Relaxed structures from a DFT study of Co on Mo's site beside a vacancy of S in free-standing monolayer 2H-MoS2

They can include metastable forms and reference structures, such as a clean host or a free molecule. Learned potentials proposed many of the starting structures, and made any amorphous part.

A slab (CoMo35S71, net moment 1 μB), relaxed in HSE06:
107
Lattice="18.902 0 0 -9.451 16.3696 0 0 0 19" pbc="T T F"
S 3.198 1.848 7.934
S 15.754 1.813 7.936
S 7.803 15.378 7.891
S -7.905 15.465 7.946
S -4.703 15.457 7.947
S 6.322 1.835 7.982
S 9.462 1.825 7.996
S 12.605 1.826 7.982
S -1.582 4.543 7.959
S 1.606 4.539 7.961
S 4.747 4.568 7.998
S 7.89 4.557 8.007
S 11.036 4.554 8.008
S 14.182 4.55 8.002
S -3.151 7.27 8.008
S 0.002 7.265 7.999
S 3.154 7.27 8.003
S 6.309 7.278 8.011
S 9.46 7.278 8.015
S 12.606 7.277 8.014
S -4.729 10.001 8.008
S -1.58 9.994 8.002
S 1.567 9.99 7.999
S 4.715 9.982 8.001
S 7.877 9.993 8.001
S 11.03 10.001 8.005
S -6.299 12.73 7.977
S -3.152 12.725 7.991
S -0.008 12.721 7.992
S 3.128 12.71 7.983
S 6.257 12.681 7.96
S 9.453 12.716 7.968
S 4.691 15.437 7.956
S -1.567 15.458 7.982
S 1.566 15.454 7.983
S 0.023 1.614 8.214
Co 9.328 15.988 9.338
Mo 6.305 0.004 9.518
Mo 9.453 -0.001 9.536
Mo 3.186 0.059 9.462
Mo -1.556 2.75 9.459
Mo 1.613 2.742 9.464
Mo 4.743 2.743 9.526
Mo 7.888 2.732 9.544
Mo 11.04 2.726 9.545
Mo 14.193 2.719 9.525
Mo 0.012 5.424 9.53
Mo 3.152 5.452 9.549
Mo -1.574 8.174 9.55
Mo 1.576 8.173 9.548
Mo -6.306 10.927 9.549
Mo -3.153 10.913 9.548
Mo -0.005 10.905 9.546
Mo 3.141 10.902 9.545
Mo 6.291 10.899 9.542
Mo 9.45 10.919 9.54
Mo -1.579 13.643 9.536
Mo 1.568 13.635 9.535
Mo 4.709 13.623 9.517
Mo 7.826 13.616 9.484
Mo -7.871 13.672 9.498
Mo -4.735 13.653 9.522
Mo 3.149 16.367 9.521
Mo 6.289 16.353 9.466
Mo -3.135 5.443 9.551
Mo 6.313 5.463 9.556
Mo 9.462 5.458 9.56
Mo 12.612 5.455 9.558
Mo -4.722 8.183 9.56
Mo 4.724 8.175 9.557
Mo 7.881 8.187 9.559
Mo 11.033 8.189 9.562
S 7.904 15.493 10.945
S -7.994 15.629 10.904
S 15.832 1.805 11.033
S 4.737 15.458 11.046
S 3.122 1.838 11.052
S 6.304 1.815 11.078
S 9.461 1.814 11.09
S 12.625 1.808 11.079
S -1.53 4.493 11.079
S 1.56 4.495 11.078
S 4.732 4.545 11.091
S 7.885 4.543 11.103
S 11.04 4.539 11.103
S 14.195 4.525 11.09
S 0.004 7.245 11.084
S -3.141 7.261 11.102
S 3.145 7.261 11.102
S 6.305 7.277 11.107
S 9.458 7.278 11.109
S 12.609 7.274 11.109
S -4.729 10.015 11.099
S -1.578 9.998 11.096
S 1.569 9.994 11.095
S 4.718 9.998 11.097
S 7.878 10.016 11.097
S 11.023 10.022 11.099
S -3.164 12.746 11.081
S -0.007 12.732 11.086
S 3.143 12.729 11.082
S 6.286 12.73 11.072
S -6.322 12.778 11.075
S 9.443 12.775 11.051
S -4.75 15.487 11.05
S -1.582 15.465 11.079
S 1.58 15.459 11.079

A slab (CoMo35S71, net moment 1 μB), relaxed in HSE06:
107
Lattice="18.902 0 0 -9.451 16.3696 0 0 0 19" pbc="T T F"
S 3.149 1.817 7.935
S 15.704 1.851 7.934
S -7.805 15.383 7.892
S 4.703 15.461 7.946
S 7.903 15.468 7.946
S 6.297 1.829 7.98
S 9.441 1.829 7.994
S 12.58 1.838 7.981
S -1.606 4.542 7.961
S 1.582 4.547 7.958
S 4.72 4.555 8
S 7.866 4.558 8.007
S 11.012 4.561 8.006
S 14.156 4.571 7.997
S -3.154 7.273 8.002
S -0.003 7.269 7.998
S 3.151 7.274 8.007
S 6.296 7.28 8.012
S 9.442 7.281 8.014
S 12.593 7.282 8.01
S -4.716 9.986 8.001
S -1.568 9.994 7.998
S 1.58 9.998 8.001
S 4.729 10.004 8.007
S 7.872 10.005 8.004
S 11.025 9.997 8
S -6.258 12.686 7.96
S -3.129 12.714 7.983
S 0.008 12.725 7.991
S 3.151 12.729 7.99
S 6.298 12.733 7.976
S 9.449 12.72 7.967
S -4.692 15.441 7.955
S -1.566 15.458 7.982
S 1.567 15.462 7.981
S -0.024 1.617 8.215
Co 9.57 15.991 9.34
Mo 6.302 0.001 9.52
Mo 9.449 0.003 9.535
Mo 12.597 0.007 9.518
Mo 15.716 0.062 9.462
Mo 4.71 2.723 9.524
Mo 7.863 2.73 9.544
Mo 11.014 2.735 9.543
Mo 14.159 2.747 9.526
Mo 17.289 2.745 9.463
Mo 1.557 2.754 9.458
Mo -0.012 5.428 9.529
Mo 3.135 5.447 9.549
Mo 15.75 5.455 9.548
Mo -1.577 8.177 9.547
Mo 1.574 8.178 9.549
Mo -6.292 10.903 9.541
Mo -3.141 10.906 9.544
Mo 0.005 10.909 9.545
Mo 3.153 10.916 9.547
Mo 6.305 10.931 9.548
Mo 9.452 10.922 9.539
Mo -7.826 13.621 9.484
Mo -4.71 13.627 9.517
Mo -1.569 13.639 9.534
Mo 1.579 13.646 9.535
Mo 4.735 13.656 9.522
Mo 7.87 13.675 9.497
Mo -6.289 16.359 9.465
Mo 6.29 5.459 9.556
Mo 9.44 5.462 9.559
Mo 12.589 5.467 9.555
Mo 4.722 8.186 9.559
Mo 7.869 8.192 9.56
Mo 11.021 8.191 9.558
Mo 14.178 8.179 9.556
S -7.906 15.498 10.944
S 7.991 15.63 10.905
S 3.072 1.81 11.033
S -4.737 15.462 11.045
S 4.749 15.49 11.05
S 6.278 1.812 11.078
S 9.441 1.818 11.088
S 12.598 1.818 11.077
S 15.78 1.841 11.052
S -1.56 4.498 11.078
S 1.53 4.496 11.078
S 4.707 4.529 11.089
S 7.863 4.543 11.101
S 11.016 4.547 11.101
S 14.17 4.549 11.091
S -0.004 7.249 11.084
S -3.145 7.265 11.102
S 3.141 7.264 11.1
S 6.293 7.278 11.108
S 9.444 7.282 11.108
S 12.597 7.281 11.107
S -4.718 10.002 11.096
S -1.569 9.998 11.094
S 1.578 10.001 11.095
S 4.729 10.018 11.098
S 7.879 10.025 11.098
S 11.024 10.019 11.096
S -6.286 12.734 11.072
S -3.144 12.733 11.082
S 0.007 12.736 11.085
S 3.163 12.749 11.08
S 6.321 12.781 11.075
S 9.459 12.779 11.05
S -1.58 15.463 11.078
S 1.582 15.468 11.078

A slab (CoMo35S71, charge -1), relaxed in HSE06:
107
Lattice="18.902 0 0 -9.451 16.3696 0 0 0 19" pbc="T T F"
S 3.191 1.841 7.926
S 15.709 1.842 7.926
S -7.826 15.43 7.902
S -4.68 15.449 7.93
S 4.677 15.449 7.929
S 7.823 15.43 7.901
S 6.314 1.838 7.971
S 9.45 1.83 7.983
S 12.585 1.838 7.971
S -1.596 4.521 7.968
S 1.593 4.521 7.968
S 4.735 4.574 7.991
S 7.878 4.566 7.998
S 11.021 4.566 7.998
S 14.165 4.574 7.991
S -3.151 7.269 7.999
S -0.001 7.253 7.995
S 3.148 7.269 7.999
S 6.301 7.289 8.004
S 9.45 7.291 8.007
S 12.598 7.289 8.004
S -4.719 9.994 7.995
S -1.573 9.987 7.992
S 1.57 9.988 7.992
S 4.717 9.994 7.995
S 7.872 10.01 7.995
S 11.027 10.01 7.995
S -6.274 12.71 7.955
S -3.136 12.716 7.975
S -0.001 12.718 7.979
S 3.134 12.716 7.975
S 6.271 12.71 7.955
S 9.45 12.732 7.96
S -1.562 15.456 7.967
S 1.56 15.456 7.967
S -0.001 1.527 8.318
Co 9.449 15.865 9.317
Mo 3.219 0.049 9.445
Mo 15.681 0.049 9.445
Mo 6.313 -0.001 9.504
Mo 9.45 0.001 9.521
Mo 12.587 -0.001 9.504
Mo 1.604 2.715 9.465
Mo 4.735 2.746 9.516
Mo 7.878 2.737 9.532
Mo 11.021 2.736 9.532
Mo 14.165 2.746 9.516
Mo 17.296 2.716 9.465
Mo -0.001 5.415 9.53
Mo -3.147 5.451 9.545
Mo 3.144 5.451 9.545
Mo 6.303 5.47 9.548
Mo 9.45 5.469 9.55
Mo 12.596 5.47 9.548
Mo -1.574 8.171 9.543
Mo 1.572 8.171 9.542
Mo 4.719 8.184 9.55
Mo -6.293 10.92 9.535
Mo -3.144 10.907 9.536
Mo -0.001 10.904 9.536
Mo 3.141 10.907 9.536
Mo 6.29 10.92 9.535
Mo 9.45 10.933 9.53
Mo -4.716 13.642 9.506
Mo -1.57 13.639 9.522
Mo 1.568 13.639 9.522
Mo 4.713 13.642 9.505
Mo -7.835 13.652 9.478
Mo 7.832 13.652 9.478
Mo -4.721 8.184 9.55
Mo 7.874 8.2 9.551
Mo 11.026 8.2 9.551
S -7.925 15.573 10.901
S 7.922 15.573 10.901
S 3.129 1.821 11.04
S 15.771 1.821 11.04
S 9.45 12.795 11.036
S -4.729 15.475 11.037
S 4.727 15.475 11.036
S 6.299 1.815 11.064
S 9.45 1.818 11.076
S 12.601 1.815 11.064
S -1.553 4.481 11.072
S 1.551 4.48 11.071
S 4.724 4.547 11.083
S 7.875 4.549 11.091
S 11.024 4.549 11.091
S 14.175 4.547 11.084
S -0.001 7.239 11.079
S -3.143 7.263 11.096
S 3.141 7.263 11.096
S 6.299 7.287 11.099
S 9.45 7.29 11.098
S 12.601 7.287 11.099
S -4.721 10.012 11.089
S -1.573 9.996 11.086
S 1.57 9.995 11.086
S 4.718 10.012 11.089
S 7.876 10.034 11.086
S 11.023 10.034 11.086
S -3.151 12.74 11.068
S -0.001 12.732 11.075
S 3.148 12.74 11.068
S -6.299 12.762 11.063
S 6.296 12.762 11.063
S -1.577 15.462 11.065
S 1.575 15.462 11.065

A slab (CoMo35S71, charge -2, net moment 1 μB), relaxed in HSE06:
107
Lattice="18.902 0 0 -9.451 16.3696 0 0 0 19" pbc="T T F"
S 3.186 1.838 7.935
S 15.687 1.848 7.924
S -1.578 4.573 7.935
S -6.26 12.703 7.948
S -7.799 15.419 7.893
S -4.664 15.441 7.929
S 4.676 15.447 7.942
S 7.827 15.433 7.91
S 6.314 1.831 7.981
S 9.447 1.823 7.993
S 12.573 1.824 7.982
S 1.59 4.51 7.99
S 4.73 4.569 8.005
S 7.876 4.559 8.006
S 11.02 4.557 8.002
S 14.166 4.571 7.993
S -3.148 7.292 7.985
S 0.008 7.258 8.004
S 3.147 7.265 8.009
S 6.299 7.283 8.011
S 9.449 7.285 8.008
S 12.599 7.286 8
S -4.713 9.998 7.989
S -1.564 9.994 7.991
S 1.574 9.987 8
S 4.715 9.99 8.002
S 7.871 10.006 7.997
S 11.031 10.007 7.991
S -3.126 12.715 7.976
S 0.004 12.716 7.987
S 3.134 12.713 7.985
S 6.267 12.706 7.956
S 9.451 12.729 7.958
S -1.555 15.451 7.975
S 1.56 15.45 7.979
S -0.028 1.509 8.405
Co 9.473 15.824 9.306
Mo 3.24 0.035 9.449
Mo 15.672 0.049 9.463
Mo 1.615 2.699 9.485
Mo 4.736 2.737 9.526
Mo 7.877 2.731 9.541
Mo 11.016 2.731 9.541
Mo 14.152 2.736 9.52
Mo 17.213 2.781 9.477
Mo -0.006 5.422 9.535
Mo -3.143 5.48 9.526
Mo 12.596 5.469 9.545
Mo -4.719 8.191 9.543
Mo -1.573 8.181 9.541
Mo 11.028 8.198 9.547
Mo -6.285 10.917 9.53
Mo -3.138 10.908 9.535
Mo 0.002 10.905 9.542
Mo 3.142 10.905 9.545
Mo 6.289 10.917 9.538
Mo 9.454 10.928 9.525
Mo -7.819 13.637 9.471
Mo -4.706 13.634 9.506
Mo -1.565 13.635 9.529
Mo 1.568 13.635 9.533
Mo 4.713 13.635 9.513
Mo 7.829 13.64 9.477
Mo -3.131 16.359 9.513
Mo 0 16.364 9.533
Mo 3.131 16.359 9.519
Mo 3.142 5.451 9.558
Mo 6.303 5.465 9.556
Mo 9.45 5.465 9.553
Mo 1.576 8.175 9.553
Mo 4.719 8.181 9.558
Mo 7.874 8.197 9.553
S -7.914 15.559 10.895
S 7.951 15.575 10.887
S 9.456 12.788 11.027
S -4.719 15.462 11.045
S 3.136 1.808 11.052
S 6.3 1.807 11.072
S 9.448 1.813 11.086
S 12.595 1.811 11.075
S 15.753 1.798 11.063
S -1.578 4.517 11.082
S 1.545 4.477 11.079
S 4.724 4.542 11.091
S 7.877 4.546 11.097
S 11.028 4.549 11.093
S 14.182 4.553 11.072
S -0.004 7.246 11.082
S -3.145 7.277 11.09
S 3.142 7.264 11.107
S 6.302 7.284 11.104
S 9.454 7.289 11.097
S 12.605 7.287 11.092
S -4.718 10.012 11.086
S -1.571 9.997 11.089
S 1.571 9.997 11.096
S 4.722 10.01 11.095
S 7.881 10.032 11.084
S 11.028 10.031 11.08
S -3.146 12.734 11.071
S 0 12.728 11.084
S 3.151 12.736 11.077
S -6.291 12.755 11.061
S 6.3 12.759 11.067
S -1.574 15.454 11.076
S 1.573 15.455 11.079
S 4.727 15.464 11.051

A slab (CoMo35S71, charge +1), relaxed in rev-vdW-DF2:
107
Lattice="19.0201 0 0 -9.5101 16.4719 0 0 0 19" pbc="T T F"
S 6.341 1.844 7.947
S 12.679 1.844 7.946
S 15.853 1.85 7.906
S 3.168 1.85 7.907
S -1.6 4.564 7.904
S 1.6 4.564 7.905
S 0 7.318 7.943
S -6.333 12.798 7.927
S -3.168 12.808 7.944
S 0 12.812 7.95
S 3.168 12.808 7.944
S 6.333 12.798 7.927
S 9.51 12.787 7.915
S -7.944 15.546 7.891
S 7.943 15.545 7.89
S -4.748 15.555 7.918
S -1.583 15.564 7.947
S 1.583 15.563 7.947
S 4.748 15.555 7.918
S 9.51 1.84 7.962
S 4.761 4.578 7.96
S 7.926 4.58 7.971
S 11.094 4.58 7.971
S 14.259 4.578 7.96
S -3.176 7.312 7.957
S 3.176 7.312 7.958
S 6.343 7.317 7.969
S 9.51 7.316 7.973
S 12.677 7.317 7.968
S -4.759 10.058 7.959
S -1.588 10.063 7.951
S 1.588 10.062 7.951
S 4.758 10.057 7.959
S 7.925 10.054 7.957
S 11.095 10.054 7.957
S 0 1.672 8.053
Co 9.509 16.251 9.307
Mo -1.545 2.769 9.439
Mo 1.545 2.769 9.439
Mo 3.154 0.016 9.453
Mo 6.329 0.009 9.505
Mo 9.51 0.004 9.521
Mo 12.691 0.009 9.505
Mo 15.866 0.015 9.453
Mo 4.743 2.743 9.513
Mo 7.919 2.746 9.532
Mo 11.101 2.746 9.532
Mo 14.277 2.743 9.513
Mo -3.156 5.472 9.522
Mo 0 5.456 9.488
Mo 3.156 5.472 9.522
Mo 6.337 5.49 9.538
Mo 9.51 5.489 9.543
Mo 12.684 5.49 9.538
Mo -1.586 8.227 9.517
Mo 1.586 8.227 9.517
Mo 4.754 8.229 9.532
Mo 7.925 8.235 9.538
Mo 11.095 8.235 9.538
Mo 14.266 8.229 9.532
Mo -3.173 10.982 9.52
Mo 0 10.979 9.517
Mo 3.173 10.982 9.52
Mo 6.347 10.986 9.52
Mo 9.51 10.984 9.516
Mo 12.673 10.986 9.52
Mo -7.929 13.739 9.468
Mo -4.765 13.732 9.499
Mo -1.589 13.731 9.514
Mo 1.589 13.731 9.514
Mo 4.764 13.731 9.499
Mo 7.928 13.739 9.468
S -8.041 15.677 10.922
S 8.04 15.675 10.923
S 3.075 1.842 11.039
S 15.946 1.841 11.039
S 6.321 1.824 11.089
S 9.51 1.827 11.097
S 12.7 1.824 11.089
S -1.533 4.522 11.073
S 1.533 4.521 11.073
S 4.74 4.562 11.093
S 7.92 4.571 11.108
S 11.1 4.571 11.108
S 14.28 4.562 11.093
S -3.159 7.304 11.092
S 0 7.291 11.068
S 3.159 7.304 11.092
S 6.336 7.321 11.107
S 9.51 7.322 11.11
S 12.685 7.321 11.107
S -4.758 10.073 11.091
S -1.585 10.061 11.085
S 1.585 10.061 11.085
S 4.758 10.072 11.091
S 7.928 10.078 11.096
S 11.092 10.078 11.096
S -6.361 12.843 11.067
S -3.181 12.821 11.078
S 0 12.815 11.081
S 3.181 12.821 11.078
S 6.36 12.843 11.068
S 9.51 12.846 11.056
S -4.792 15.573 11.051
S -1.597 15.562 11.081
S 1.597 15.562 11.081
S 4.792 15.572 11.051

A slab (CoMo35S71, net moment 1 μB), relaxed in rev-vdW-DF2:
107
Lattice="19.0201 0 0 -9.5101 16.4719 0 0 0 19" pbc="T T F"
S 3.186 1.848 7.9
S 6.346 1.844 7.946
S 12.674 1.844 7.946
S 15.834 1.848 7.901
S -1.596 4.554 7.917
S 1.596 4.553 7.917
S 0 7.312 7.95
S -6.325 12.797 7.929
S -3.163 12.802 7.947
S 3.163 12.803 7.947
S 6.325 12.797 7.929
S 9.51 12.802 7.924
S -7.92 15.54 7.89
S -4.734 15.55 7.912
S 7.92 15.539 7.89
S -1.579 15.558 7.946
S 1.578 15.558 7.946
S 4.734 15.55 7.913
S 9.51 1.839 7.961
S 4.761 4.584 7.96
S 7.926 4.584 7.972
S 11.093 4.584 7.972
S 14.258 4.584 7.96
S -3.172 7.31 7.962
S 3.172 7.31 7.962
S 6.342 7.322 7.972
S 9.51 7.323 7.977
S 12.678 7.322 7.972
S -4.755 10.057 7.963
S -1.585 10.057 7.957
S 1.585 10.057 7.957
S 4.754 10.057 7.963
S 7.924 10.062 7.963
S 11.095 10.062 7.962
S 0 12.805 7.951
S -0.001 1.615 8.105
Co 9.51 16.161 9.315
Mo 3.19 0.03 9.449
Mo 15.831 0.03 9.449
Mo -1.564 2.743 9.438
Mo 1.563 2.742 9.439
Mo 6.338 0.004 9.503
Mo 9.51 0.002 9.519
Mo 12.682 0.004 9.503
Mo 4.75 2.749 9.51
Mo 7.922 2.747 9.53
Mo 11.098 2.747 9.53
Mo 14.269 2.749 9.51
Mo -3.157 5.472 9.525
Mo 0 5.455 9.498
Mo 3.156 5.472 9.525
Mo 6.337 5.494 9.538
Mo 9.51 5.493 9.543
Mo 12.682 5.494 9.539
Mo -4.751 8.23 9.536
Mo -1.584 8.224 9.523
Mo 1.584 8.224 9.523
Mo 4.751 8.23 9.536
Mo 7.924 8.241 9.541
Mo 11.096 8.241 9.541
Mo -6.342 10.988 9.523
Mo -3.168 10.978 9.523
Mo 0 10.975 9.522
Mo 3.168 10.979 9.524
Mo 6.341 10.988 9.524
Mo 9.51 10.993 9.519
Mo -7.91 13.744 9.471
Mo -4.756 13.729 9.5
Mo -1.585 13.727 9.515
Mo 1.585 13.727 9.515
Mo 4.755 13.73 9.5
Mo 7.909 13.744 9.472
S -8.015 15.674 10.921
S 8.015 15.674 10.922
S 3.098 1.838 11.043
S 15.922 1.838 11.043
S 6.325 1.824 11.084
S 9.51 1.827 11.095
S 12.694 1.824 11.084
S -1.539 4.507 11.071
S 1.539 4.507 11.071
S 4.742 4.565 11.093
S 7.921 4.572 11.106
S 11.099 4.572 11.106
S 14.277 4.565 11.093
S -3.158 7.301 11.096
S 0 7.287 11.076
S 3.158 7.301 11.096
S 6.336 7.323 11.108
S 9.51 7.327 11.11
S 12.684 7.323 11.108
S -4.755 10.072 11.094
S -1.583 10.058 11.09
S 1.583 10.058 11.09
S 4.754 10.072 11.095
S 7.928 10.085 11.097
S 11.092 10.086 11.097
S -6.351 12.844 11.071
S -3.176 12.819 11.08
S 0 12.812 11.084
S 3.176 12.819 11.08
S 6.351 12.844 11.071
S 9.51 12.861 11.053
S -4.778 15.571 11.053
S -1.593 15.56 11.08
S 1.593 15.56 11.08
S 4.778 15.571 11.052

A slab (CoMo35S71, charge -1), relaxed in rev-vdW-DF2:
107
Lattice="19.0201 0 0 -9.5101 16.4719 0 0 0 19" pbc="T T F"
S 6.35 1.842 7.948
S 9.51 1.835 7.948
S 12.67 1.842 7.947
S 3.194 1.859 7.92
S 15.826 1.859 7.919
S -3.167 7.322 7.949
S 3.167 7.322 7.949
S 9.51 7.323 7.95
S 4.737 10.05 7.938
S -4.737 10.05 7.938
S -1.577 10.052 7.943
S 1.577 10.052 7.943
S 7.916 10.058 7.934
S 11.104 10.058 7.933
S -6.286 12.769 7.895
S -3.149 12.799 7.933
S 0 12.802 7.937
S 3.149 12.799 7.933
S 6.286 12.769 7.895
S 9.51 12.79 7.909
S -7.859 15.508 7.889
S 7.859 15.508 7.889
S -4.717 15.552 7.909
S -1.574 15.555 7.936
S 1.574 15.555 7.936
S 4.717 15.552 7.909
S 1.608 4.55 7.962
S -1.608 4.55 7.962
S 4.76 4.602 7.966
S 7.927 4.583 7.954
S 11.093 4.583 7.954
S 14.26 4.602 7.965
S 0 7.295 7.961
S 6.338 7.324 7.952
S 12.682 7.324 7.951
S 0 1.364 9.072
Co 9.51 15.756 9.336
Mo 3.253 0.046 9.468
Mo 15.768 0.046 9.468
Mo 7.931 2.75 9.517
Mo 11.089 2.75 9.517
Mo 1.686 2.777 9.539
Mo 4.773 2.763 9.518
Mo 14.248 2.763 9.518
Mo 17.334 2.777 9.539
Mo -3.174 5.519 9.538
Mo 0 5.458 9.525
Mo 3.174 5.519 9.538
Mo 6.348 5.502 9.525
Mo 9.51 5.496 9.52
Mo 12.672 5.502 9.525
Mo -4.748 8.237 9.518
Mo -1.585 8.231 9.519
Mo 1.585 8.231 9.519
Mo 4.748 8.237 9.519
Mo 7.923 8.242 9.512
Mo 11.097 8.242 9.512
Mo -6.32 10.972 9.498
Mo -3.159 10.973 9.507
Mo 0 10.975 9.51
Mo 3.159 10.973 9.507
Mo 6.32 10.972 9.498
Mo 9.51 10.977 9.485
Mo -7.847 13.687 9.45
Mo -4.741 13.716 9.487
Mo -1.577 13.723 9.504
Mo 1.577 13.723 9.504
Mo 4.741 13.716 9.487
Mo 7.847 13.687 9.45
Mo -3.157 16.464 9.503
Mo 0 16.469 9.51
Mo 3.157 16.464 9.502
S -7.971 15.59 10.912
S 7.971 15.59 10.912
S 9.51 12.83 11.013
S 3.199 1.82 11.092
S 6.352 1.826 11.078
S 9.51 1.827 11.083
S 12.669 1.826 11.077
S 15.822 1.82 11.092
S -1.59 4.57 11.111
S 1.589 4.57 11.111
S 4.767 4.591 11.09
S 7.93 4.579 11.089
S 11.09 4.579 11.089
S 14.253 4.591 11.09
S -3.17 7.339 11.1
S 0 7.304 11.08
S 3.17 7.339 11.1
S 6.343 7.335 11.087
S 9.51 7.333 11.081
S 12.677 7.334 11.087
S -4.746 10.07 11.078
S -1.58 10.064 11.082
S 1.58 10.064 11.082
S 4.746 10.07 11.078
S 7.925 10.082 11.065
S 11.095 10.082 11.065
S -6.32 12.806 11.064
S -3.165 12.81 11.066
S 0 12.808 11.076
S 3.165 12.81 11.066
S 6.32 12.806 11.064
S -4.75 15.549 11.062
S 4.75 15.549 11.062
S -1.582 15.551 11.076
S 1.582 15.551 11.076

A slab (CoMo35S71, charge -2, net moment 1 μB), relaxed in rev-vdW-DF2:
107
Lattice="19.0201 0 0 -9.5101 16.4719 0 0 0 19" pbc="T T F"
S 3.232 1.826 7.894
S 6.366 1.826 7.932
S 9.51 1.825 7.932
S 12.654 1.826 7.932
S 15.788 1.826 7.894
S -1.605 4.558 7.92
S 1.605 4.558 7.92
S 4.765 4.595 7.942
S 7.93 4.58 7.933
S 11.09 4.58 7.933
S 14.255 4.595 7.942
S -3.169 7.334 7.922
S 0 7.288 7.946
S 3.169 7.334 7.922
S 6.341 7.332 7.933
S 9.51 7.332 7.935
S 12.679 7.332 7.933
S -4.742 10.064 7.93
S -1.577 10.055 7.929
S 1.577 10.055 7.929
S 4.742 10.064 7.93
S 7.921 10.078 7.935
S 11.099 10.078 7.935
S -6.303 12.796 7.914
S -3.154 12.801 7.932
S 0 12.799 7.929
S 3.154 12.801 7.932
S 6.304 12.797 7.914
S 9.51 12.826 7.949
S -4.721 15.544 7.921
S -1.573 15.545 7.928
S 1.573 15.545 7.928
S 4.721 15.544 7.921
S -7.915 15.573 7.993
S 7.915 15.573 7.994
Mo 3.276 0.05 9.499
Mo 15.744 0.05 9.499
S 0 1.404 9.498
Mo 7.937 2.746 9.5
Mo 11.083 2.746 9.5
Mo 1.773 2.778 9.5
Mo 4.795 2.752 9.5
Mo 14.225 2.752 9.5
Mo 17.247 2.779 9.5
Mo 0 5.443 9.5
Mo -3.174 5.529 9.5
Mo 3.174 5.529 9.5
Mo 6.351 5.504 9.5
Mo 9.51 5.498 9.5
Mo 12.67 5.504 9.5
Mo -4.748 8.242 9.5
Mo -1.587 8.231 9.5
Mo 1.587 8.231 9.5
Mo 4.748 8.242 9.5
Mo 7.923 8.248 9.499
Mo 11.097 8.248 9.499
Mo -6.32 10.98 9.499
Mo -3.156 10.972 9.499
Mo 0 10.972 9.499
Mo 3.156 10.972 9.499
Mo 6.32 10.98 9.499
Mo 9.51 10.989 9.499
Mo -7.845 13.7 9.498
Mo -4.735 13.714 9.499
Mo -1.574 13.718 9.499
Mo 1.574 13.718 9.499
Mo 4.735 13.714 9.499
Mo 7.845 13.7 9.498
Co 9.51 15.782 9.498
Mo -3.145 16.457 9.5
Mo 0 16.462 9.5
Mo 3.145 16.457 9.5
S 9.51 12.826 11.048
S -7.916 15.573 11.003
S 7.916 15.573 11.003
S 3.232 1.825 11.106
S 6.366 1.826 11.067
S 9.51 1.825 11.068
S 12.654 1.826 11.067
S 15.788 1.825 11.106
S -1.605 4.559 11.081
S 1.605 4.559 11.081
S 4.765 4.595 11.058
S 7.93 4.581 11.066
S 11.09 4.581 11.066
S 14.255 4.595 11.058
S -3.169 7.335 11.077
S 0 7.289 11.054
S 3.169 7.335 11.077
S 6.341 7.333 11.066
S 9.51 7.332 11.064
S 12.679 7.333 11.066
S -4.743 10.064 11.069
S -1.577 10.055 11.069
S 1.578 10.055 11.069
S 4.743 10.064 11.069
S 7.921 10.079 11.063
S 11.099 10.079 11.063
S -6.304 12.797 11.083
S -3.154 12.801 11.067
S 0 12.799 11.069
S 3.154 12.801 11.067
S 6.304 12.797 11.084
S -4.721 15.544 11.078
S -1.574 15.545 11.071
S 1.574 15.545 11.071
S 4.722 15.544 11.078
